Relaxed structures: In0.1875Ga0.8125As0.75Sb0.25/Al0.9375Ga0.0625As on GaAs(001)

Each layer is strained to the substrate's lattice, and an alloy is one quasirandom cell.

A superlattice of the two layers (Al23As42Ga20In5Sb6), relaxed in r2SCAN:
96
Lattice="7.9917 0 0 0 7.9917 0 0 0 35.1232" pbc="T T T"
Ga 0.065 7.936 0.64
Ga 7.987 4.059 0.733
Ga 3.917 7.966 0.677
Ga 4 4.041 0.761
As 1.983 4.109 2.148
As 1.975 7.868 2.128
As 6.009 4.117 2.181
Sb 6.004 7.927 2.19
In 1.936 1.985 3.609
Ga 1.992 5.989 3.708
In 6.103 2.116 3.799
Ga 5.995 5.933 3.818
As 0.027 5.977 5.212
As 3.964 5.972 5.21
As 0.094 2.008 5.428
Sb 3.948 1.999 5.424
Ga 0.075 4.051 6.743
Ga 0.06 7.933 6.725
Ga 3.908 4.141 6.82
Ga 3.931 7.828 6.805
As 1.973 4.125 8.24
As 1.977 7.869 8.233
Sb 6.004 4.019 8.343
Sb 6.009 7.966 8.349
In 1.997 2.011 9.741
Ga 1.982 5.985 9.772
Ga 5.987 1.999 9.977
Ga 6.005 5.991 9.981
As 0.057 5.976 11.27
As 3.937 5.981 11.272
As 4.012 2.017 11.405
As 7.967 2.018 11.401
Ga 0.08 7.932 12.698
Ga 3.897 7.948 12.723
Ga 3.984 4.05 12.798
Ga 0.011 4.062 12.783
As 1.985 4.101 14.215
As 6.006 4.142 14.2
As 1.975 7.872 14.205
Sb 5.999 7.894 14.216
In 1.926 1.987 15.691
In 6.096 2.115 15.777
Ga 1.99 5.983 15.779
Ga 5.994 5.927 15.873
As 0.02 5.969 17.276
As 3.971 5.965 17.274
As 0.04 2.006 17.467
Sb 3.983 2.001 17.453
Al 0.025 4.031 18.795
Al 0.002 7.942 18.763
Al 3.972 4.127 18.886
Al 3.999 7.838 18.853
As 6.017 4.035 20.232
As 1.977 7.943 20.234
As 6.019 7.94 20.23
As 1.974 4.037 20.279
Al 1.999 1.984 21.627
Al 5.995 1.992 21.611
Al 1.975 6.001 21.713
Al 6.021 5.988 21.695
As 4.002 1.992 23.046
As 7.988 1.991 23.051
As 4.002 5.993 23.085
As 7.989 5.993 23.132
Al 4 0.004 24.488
Al 7.99 0.013 24.505
Al 0.001 3.976 24.502
Al 3.998 3.986 24.485
As 2.003 0.005 25.91
As 5.991 0.009 25.911
As 2.004 3.987 25.911
As 5.991 3.984 25.912
Al 2.001 1.995 27.331
Al 5.993 1.994 27.333
Al 2 5.993 27.323
Ga 5.994 5.995 27.327
As 0 1.994 28.742
As 3.998 1.993 28.742
As 0.003 5.998 28.751
As 3.994 5.998 28.752
Al 0 0.008 30.172
Al 3.997 0.009 30.169
Al 4.006 3.987 30.15
Al 7.982 3.989 30.154
As 2.001 3.984 31.546
As 2.001 0.018 31.592
As 5.992 0.019 31.592
As 5.991 3.979 31.583
Al 1.997 2.026 33.013
Al 5.993 2.003 33.041
Al 2.009 5.974 32.951
Al 5.985 5.993 32.971
As 0.01 5.971 34.335
As 3.988 5.979 34.379
As 0.013 2.023 34.453
As 3.98 2.027 34.456
